Relaxed structures: Si0.5625Ge0.4375/Si0.6875Ge0.3125 on Si0.75Ge0.25(001)

Each layer is strained to the substrate's lattice, and an alloy is one quasirandom cell.

A superlattice of the two layers (Ge35Si61), relaxed in r2SCAN:
96
Lattice="7.7584 0 0 0 7.7584 0 0 0 33.1317" pbc="T T T"
Si 3.872 0.017 0.726
Ge 0.026 3.88 0.696
Ge 3.855 3.862 0.717
Si 0.009 7.756 0.696
Si 5.828 0.003 2.058
Si 1.933 3.896 2.116
Ge 5.826 3.874 2.139
Si 1.932 7.742 2.06
Si 1.917 5.835 3.439
Ge 1.935 1.924 3.468
Si 5.825 1.888 3.483
Si 5.842 5.867 3.453
Si 3.899 1.899 4.84
Si 7.74 1.901 4.848
Si 0 5.857 4.81
Ge 3.879 5.859 4.818
Si 3.861 0.022 6.235
Ge 3.891 3.855 6.208
Ge 7.748 3.888 6.181
Si 0.019 7.749 6.209
Ge 5.825 0.003 7.606
Ge 1.933 3.897 7.632
Si 1.933 7.74 7.575
Ge 5.827 3.875 7.667
Ge 1.909 1.89 9.01
Si 5.846 1.919 9.039
Si 5.818 5.838 9.011
Si 1.94 5.865 8.982
Ge 3.898 1.899 10.42
Si 7.739 1.898 10.414
Ge 0.002 5.865 10.384
Ge 3.876 5.864 10.388
Si 7.747 0.022 11.819
Ge 0.021 3.858 11.769
Ge 3.855 3.89 11.809
Si 3.888 7.751 11.848
Si 5.826 0.003 13.202
Si 1.924 3.897 13.19
Ge 5.831 3.877 13.22
Si 1.93 7.743 13.155
Si 1.903 5.829 14.525
Ge 1.937 1.932 14.553
Si 5.821 1.915 14.596
Si 5.853 5.845 14.568
Si 7.749 1.932 15.949
Si 3.888 1.95 15.94
Si 0.01 5.828 15.932
Ge 3.868 5.807 15.898
Si 0.008 -0.001 17.298
Ge 3.871 0.015 17.339
Si 0.026 3.88 17.276
Si 3.851 3.865 17.291
Ge 5.82 3.875 18.645
Si 5.858 0.001 18.665
Si 1.936 3.894 18.663
Si 1.9 7.741 18.691
Si 1.909 5.817 20.036
Ge 1.93 1.939 20.067
Ge 5.828 1.911 20.086
Ge 5.851 5.844 20.063
Si 0.031 5.801 21.449
Ge 3.848 5.858 21.44
Si 3.875 1.903 21.462
Si 0.004 1.956 21.476
Si 0.005 3.883 22.803
Ge 3.876 3.858 22.817
Si 3.872 0.021 22.868
Ge 0.008 7.754 22.851
Si 1.961 0.004 24.239
Si 5.798 0 24.234
Ge 1.907 3.876 24.233
Ge 5.853 3.881 24.226
Si 1.934 1.915 25.603
Si 5.825 1.92 25.606
Si 1.937 5.844 25.598
Si 5.821 5.839 25.601
Si 3.872 1.958 26.938
Si 3.877 5.8 26.932
Si 0.007 1.925 26.956
Si 0.003 5.834 26.952
Si 0.003 0.002 28.32
Si 0.028 3.878 28.283
Si 3.85 3.883 28.296
Ge 3.877 7.754 28.317
Si 5.845 0.006 29.674
Si 1.933 3.899 29.673
Ge 5.823 3.873 29.651
Si 1.913 7.738 29.686
Si 1.91 5.823 31.043
Ge 1.938 1.934 31.064
Ge 5.821 1.913 31.098
Ge 5.851 5.844 31.065
Ge 3.85 5.849 32.443
Si 0.011 1.916 32.472
Si 3.869 1.911 32.475
Si 0.03 5.841 32.453
